Relaxed structures from a DFT study of interstitial Cl in amorphous In-Zn oxide (In:Zn = 1:3)

They can include metastable forms and reference structures, such as a clean host or a free molecule. Learned potentials proposed many of the starting structures, and made any amorphous part.

A periodic cell (ClIn18O81Zn54, charge -1), relaxed in r2SCAN:
154
Lattice="12.4634 0 0 0 12.4634 0 0 0 12.4634" pbc="T T T"
O 0.569 4.96 0.074
O 10.673 6.936 0.092
Zn 7.52 7.721 0.311
O 3.279 3.714 0.474
Zn 4.415 2.178 0.835
Zn 11.088 5.009 0.846
Zn 7.252 4.663 0.911
Zn 4.027 5.465 0.894
In 10.611 9.049 0.894
O 6.205 11.797 0.995
Zn 9.14 2.728 1.124
O 0.679 1.934 1.198
O 8.874 10.299 1.248
Zn 9.937 12.033 1.164
O 4.733 8.776 1.315
Zn 0.689 10.481 1.309
Zn 1.584 3.854 1.431
Zn 2.704 8.268 1.436
In 4.305 11.03 1.448
O 0.216 8.441 1.451
O 3.397 0.628 1.653
O 8.956 4.534 1.846
Zn 6.713 0.94 1.892
O 8.762 1.015 1.902
O 5.921 2.694 1.851
O 5.763 5.569 1.921
O 2.689 6.443 1.897
O 2.413 10.104 2.037
O 11.464 11.081 2.004
O 7.802 7.595 2.174
O 11.488 5.763 2.63
In 5.754 7.575 2.756
O 10.195 8.325 2.845
In 9.403 6.263 2.862
Zn 0.326 1.664 3.096
Zn 5.425 4.055 3.135
O 1.329 3.384 3.338
In 8.488 9.499 3.342
In 12.185 7.753 3.474
Zn 3.103 0.636 3.635
O 6.384 9.536 3.59
O 4.076 11.386 3.673
Zn 2.851 6.453 3.814
O 6.707 0.648 3.934
O 11.036 1.075 3.891
In 8.832 0.764 4.003
Zn 0.113 4.772 3.952
O 3.852 4.814 4.147
In 11.541 11.429 4.071
O 1.222 0.238 4.226
In 2.466 10.134 4.181
Zn 5.906 11.38 4.229
O 0.36 9.668 4.306
O 9.299 11.225 4.406
O 1.071 6.452 4.549
O 3.502 8.277 4.476
O 8.702 5.513 4.666
Zn 2.706 3.377 4.804
O 6.026 6.962 4.828
O 6.184 3.756 4.929
O 3.76 1.665 5.206
Zn 5.782 1.856 5.168
O 11.344 3.955 5.19
O 11.088 7.259 5.22
Zn 5.538 8.883 5.319
Zn 8.031 3.882 5.418
Zn 10.815 2.16 5.543
Zn 5.109 5.381 5.521
O 8.505 8.826 5.494
O 8.854 2.121 5.593
Zn 7.784 6.989 5.622
Zn 10.358 5.523 5.816
Zn 0.758 0.584 6.12
O 6.124 10.82 6.051
O 11.849 11.574 6.177
O 1.766 3.877 6.368
Zn 0.441 6.731 6.405
Zn 2.935 8.271 6.425
Zn 0.318 9.891 6.374
O 2.27 10.167 6.365
In 8.127 10.614 6.617
In 10.238 8.236 6.855
Zn 12.391 3.737 6.955
O 5.958 1.711 7.146
O 9.003 6.586 7.097
O 4.761 8.613 7.064
O 11.871 1.735 7.16
In 3.885 1.106 7.399
O 4.61 5.319 7.401
O 11.662 5.539 7.372
O 12.282 8.409 7.426
O 7.774 3.849 7.509
Zn 8.165 1.858 7.616
O 2.172 6.887 7.596
Zn 10.677 12.126 7.62
O 8.67 12.449 7.626
O 1.832 0.572 7.746
O 9.887 10.063 7.752
Zn 5.197 10.366 7.785
In 5.727 3.626 8.079
In 2.548 4.685 8.074
Zn 2.27 11.111 8.18
Zn 4.542 7.123 8.255
Zn 8.835 5.207 8.359
O 3.73 2.854 8.527
O 7.001 10.148 8.523
O 4.121 11.762 8.57
Zn 0.689 1.795 8.878
Zn 1.094 8.131 8.926
O 0.596 3.826 8.989
Cl 6.777 6.667 9.014
Zn 7.502 11.9 9.248
Zn 11.817 5.466 9.27
O 1.405 9.972 9.398
O 11.158 11.972 9.503
O 8.775 2.036 9.68
O 3.93 8.099 9.764
Zn 7.524 8.829 9.762
O 9.954 5.084 9.889
O 9.303 8.159 9.925
In 10.21 10.004 9.873
O 6.302 0.486 10.228
O 5.812 3.731 10.194
O 2.831 4.831 10.199
O 0.448 6.78 10.166
Zn 9.673 0.534 10.455
Zn 3.891 3.167 10.559
Zn 4.6 12.21 10.562
Zn 2.993 6.655 10.726
Zn 6.94 2.132 10.799
O 8.654 11.253 10.764
O 0.87 1.919 10.873
Zn 9.319 3.526 10.86
Zn 1.136 4.006 10.913
Zn 6.145 5.451 10.984
Zn 9.491 6.618 11.047
Zn 2.21 10.011 11.105
Zn 12.074 11.636 11.206
O 3.857 1.413 11.438
In 4.77 8.624 11.621
O 6.84 9.064 11.604
O 11.421 9.767 11.571
O 4.021 10.675 11.684
O 4.738 6.452 11.819
O 7.756 6.045 11.91
O 2.264 8.16 11.937
O 10.744 0.412 12.091
O 1.262 11.473 12.143
Zn 11.836 2.002 12.219
O 7.797 3.153 12.151
In 0.377 7.113 12.228
Zn 7.49 10.867 12.341
In 2.06 0.922 12.426
O 10.577 3.394 12.377

A periodic cell (ClIn18O81Zn54, charge -1), relaxed in HSE06:
154
Lattice="12.4634 0 0 0 12.4634 0 0 0 12.4634" pbc="T T T"
O 0.555 4.971 0.069
O 10.668 6.949 0.089
Zn 7.544 7.724 0.308
O 3.282 3.718 0.477
Zn 11.066 5.014 0.845
Zn 4.377 2.162 0.856
Zn 7.3 4.719 0.9
Zn 4.046 5.46 0.914
In 10.619 9.051 0.899
O 6.192 11.779 1.027
Zn 9.126 2.736 1.122
O 0.686 1.94 1.19
O 8.891 10.295 1.246
Zn 9.951 12.039 1.179
O 4.743 8.758 1.328
Zn 0.702 10.47 1.302
Zn 1.586 3.863 1.422
Zn 2.718 8.251 1.422
O 0.209 8.435 1.443
In 4.291 11.027 1.445
O 3.364 0.598 1.645
O 9 4.564 1.829
Zn 6.717 0.917 1.931
O 8.766 1.023 1.922
O 5.874 2.635 1.894
O 5.792 5.567 1.927
O 2.699 6.435 1.905
O 2.423 10.084 2.036
O 11.487 11.09 2.002
O 7.824 7.587 2.17
O 11.49 5.786 2.627
In 5.794 7.572 2.751
O 10.197 8.333 2.84
In 9.421 6.274 2.879
Zn 0.329 1.681 3.092
Zn 5.444 4.049 3.133
O 1.328 3.4 3.334
In 8.509 9.513 3.341
In 12.182 7.766 3.467
Zn 3.093 0.608 3.646
O 6.415 9.522 3.584
O 4.074 11.366 3.672
Zn 2.848 6.446 3.818
O 11.038 1.084 3.891
Zn 0.114 4.792 3.943
O 6.73 0.621 3.971
In 8.846 0.752 4.013
O 3.866 4.819 4.147
In 11.558 11.449 4.058
O 1.208 0.255 4.226
In 2.478 10.105 4.17
Zn 5.91 11.356 4.224
O 0.372 9.681 4.283
O 9.343 11.227 4.345
O 1.064 6.483 4.543
O 3.507 8.274 4.491
O 8.707 5.511 4.664
Zn 2.711 3.387 4.801
O 6.04 6.964 4.819
O 6.191 3.748 4.93
O 3.757 1.661 5.209
Zn 5.781 1.851 5.173
O 11.346 3.971 5.176
O 11.074 7.279 5.198
Zn 5.516 8.864 5.31
Zn 8.032 3.876 5.423
Zn 10.818 2.178 5.535
Zn 5.122 5.378 5.516
O 8.517 8.849 5.5
O 8.86 2.112 5.593
Zn 7.806 7.004 5.606
Zn 10.371 5.539 5.805
O 6.113 10.782 6.047
Zn 0.741 0.59 6.126
O 11.834 11.575 6.169
Zn 0.327 9.9 6.339
O 2.272 10.178 6.348
O 1.788 3.932 6.363
Zn 0.451 6.733 6.405
Zn 2.929 8.287 6.44
In 8.081 10.571 6.671
In 10.246 8.241 6.835
Zn 12.414 3.759 6.929
O 11.904 1.785 7.137
O 9.015 6.603 7.094
O 4.752 8.606 7.071
O 5.943 1.718 7.156
In 3.876 1.121 7.398
O 4.62 5.314 7.403
O 11.668 5.549 7.357
O 12.281 8.421 7.393
O 7.767 3.845 7.511
Zn 8.162 1.844 7.611
O 2.177 6.894 7.61
Zn 10.638 12.026 7.62
O 8.641 12.418 7.622
O 1.837 0.583 7.741
O 9.858 10.03 7.776
Zn 5.175 10.362 7.782
In 5.724 3.627 8.074
In 2.556 4.696 8.08
Zn 2.27 11.126 8.17
Zn 8.822 5.217 8.347
Zn 4.537 7.124 8.261
O 3.728 2.862 8.518
O 6.971 10.147 8.545
O 4.121 11.781 8.56
Zn 0.688 1.822 8.864
Zn 1.058 8.136 8.922
O 0.61 3.849 8.986
Cl 6.782 6.663 8.999
Zn 11.809 5.459 9.254
Zn 7.479 11.9 9.27
O 1.433 9.966 9.386
O 11.136 11.937 9.5
O 8.768 2.021 9.686
O 3.968 8.091 9.795
Zn 7.496 8.821 9.779
O 9.943 5.076 9.875
In 10.175 10.001 9.904
O 9.275 8.172 9.956
O 5.81 3.733 10.179
O 2.837 4.838 10.195
O 0.399 6.799 10.165
O 6.298 0.481 10.272
Zn 9.675 0.519 10.457
Zn 3.895 3.16 10.55
Zn 4.585 12.217 10.568
Zn 3.015 6.653 10.746
Zn 6.941 2.145 10.795
O 8.639 11.253 10.772
O 0.863 1.927 10.868
Zn 9.318 3.518 10.86
Zn 1.145 4.013 10.912
Zn 6.141 5.461 10.965
Zn 9.506 6.611 11.033
Zn 2.218 9.996 11.101
Zn 12.061 11.623 11.213
O 3.826 1.411 11.439
In 4.779 8.619 11.644
O 6.83 9.064 11.622
O 11.4 9.766 11.576
O 4.024 10.658 11.693
O 4.749 6.45 11.837
O 7.755 6.059 11.887
O 2.246 8.141 11.935
O 10.748 0.411 12.091
O 1.263 11.469 12.13
Zn 11.836 2.004 12.22
O 7.785 3.17 12.161
In 0.36 7.109 12.22
In 2.04 0.915 12.418
O 10.571 3.386 12.373
Zn 7.482 10.859 12.366

A periodic cell (In18O81Zn54), relaxed in r2SCAN:
153
Lattice="12.4634 0 0 0 12.4634 0 0 0 12.4634" pbc="T T T"
O 0.591 5.023 0.041
O 10.558 3.427 0.057
O 10.623 6.963 0.163
Zn 7.5 7.715 0.294
O 3.292 3.752 0.471
Zn 4.378 2.15 0.813
Zn 7.275 4.613 0.826
Zn 4.182 5.41 0.831
Zn 11.191 5.039 0.885
In 10.63 9.044 0.949
O 6.268 11.771 0.992
O 0.671 1.915 1.151
O 4.884 8.944 1.173
O 8.895 10.299 1.177
Zn 9.954 12.061 1.162
Zn 9.147 2.705 1.256
Zn 2.823 8.329 1.297
Zn 1.566 3.766 1.351
O 0.212 8.411 1.445
Zn 0.719 10.489 1.352
In 4.335 11.067 1.423
O 3.342 0.593 1.605
Zn 6.75 0.897 1.928
O 5.83 2.554 1.913
O 5.875 5.449 1.872
O 8.795 0.964 1.996
O 2.44 10.08 2.037
O 11.453 11.037 2.008
O 8.779 4.414 2.078
O 3.5 6.772 2.103
O 7.728 7.599 2.172
In 5.588 7.488 2.619
O 11.4 5.716 2.722
In 9.296 6.219 2.842
O 10.12 8.302 2.929
Zn 0.33 1.606 3.069
Zn 5.486 4.012 3.122
In 8.396 9.557 3.143
O 1.293 3.353 3.302
In 12.125 7.739 3.479
Zn 3.118 0.608 3.613
O 6.391 9.489 3.646
O 4.095 11.365 3.666
O 11.036 1.048 3.947
Zn 2.958 6.475 3.925
O 6.728 0.612 3.997
Zn 0.147 4.746 3.999
In 8.831 0.713 4.106
O 3.862 4.756 4.126
In 11.517 11.377 4.085
O 1.228 0.19 4.196
In 2.479 10.101 4.201
O 0.361 9.635 4.31
Zn 5.9 11.356 4.296
O 1.116 6.455 4.396
O 9.253 11.101 4.438
O 3.505 8.305 4.64
O 5.926 6.898 4.702
Zn 2.718 3.334 4.767
O 8.731 5.614 4.84
O 6.211 3.729 4.927
O 3.744 1.634 5.21
Zn 5.777 1.839 5.198
Zn 5.451 8.837 5.279
Zn 7.661 7.107 5.371
O 11.245 7.22 5.388
Zn 8.017 3.911 5.505
O 11.524 3.998 5.46
Zn 5.1 5.308 5.521
O 8.894 2.156 5.643
Zn 10.84 2.186 5.573
Zn 10.431 5.5 5.797
O 8.543 8.571 6.045
Zn 0.8 0.499 6.1
O 6.193 10.791 6.09
Zn 0.583 6.938 6.245
O 11.834 11.55 6.171
O 1.849 3.989 6.327
Zn 0.331 9.899 6.387
O 2.289 10.154 6.396
Zn 3.057 8.306 6.647
In 8.169 10.548 6.7
O 11.921 1.665 7.149
Zn 0.159 3.501 7.07
O 4.912 8.572 7.113
O 5.943 1.723 7.182
In 10.276 8.117 7.181
In 3.853 1.148 7.43
O 4.691 5.382 7.419
O 7.748 3.935 7.535
O 2.058 6.899 7.548
O 12.324 8.431 7.459
O 10.14 6.075 7.631
O 8.672 12.439 7.644
Zn 8.19 1.894 7.667
Zn 10.667 12.061 7.652
O 1.829 0.494 7.757
Zn 5.291 10.364 7.817
O 10.007 10.11 7.88
In 2.599 4.835 8.043
In 5.726 3.641 8.108
Zn 2.351 11.066 8.185
Zn 5.171 7.103 8.333
O 3.702 2.929 8.52
Zn 8.501 5.436 8.544
O 7.082 10.068 8.604
O 4.18 11.771 8.554
O 0.407 4.333 8.795
Zn 0.384 1.24 8.99
Zn 1.054 8.123 8.979
Zn 11.445 5.627 9.111
O 6.915 6.567 9.09
Zn 7.514 11.871 9.272
O 1.48 9.941 9.414
Zn 7.455 8.422 9.545
O 11.414 12.336 9.463
O 8.74 2.048 9.681
O 9.364 7.987 9.677
O 4.149 8.066 9.701
O 9.792 5.031 10.007
In 10.046 9.896 9.961
O 0.093 6.901 10.094
O 5.811 3.765 10.227
O 2.765 4.901 10.183
O 6.352 0.416 10.342
Zn 9.744 0.618 10.43
Zn 4.588 12.252 10.523
Zn 3.854 3.251 10.562
Zn 0.98 4.141 10.708
Zn 3.193 6.677 10.712
O 0.795 2.061 10.765
Zn 6.909 2.138 10.803
Zn 6.278 5.609 10.757
O 8.764 11.344 10.759
Zn 9.271 3.503 10.963
Zn 9.505 6.617 11.079
Zn 2.244 10.02 11.125
Zn 12.012 11.577 11.198
O 3.804 1.451 11.389
In 4.927 8.725 11.522
O 7.017 9.042 11.471
O 11.363 9.733 11.546
O 4.024 10.713 11.638
O 4.874 6.501 11.805
O 7.796 6.036 11.929
O 2.248 8.094 11.879
O 10.775 0.427 12.095
In 0.307 7.178 12.114
O 1.222 11.457 12.133
Zn 11.813 2.061 12.172
O 7.808 3.035 12.231
Zn 7.493 10.885 12.249
In 2.017 0.917 12.345
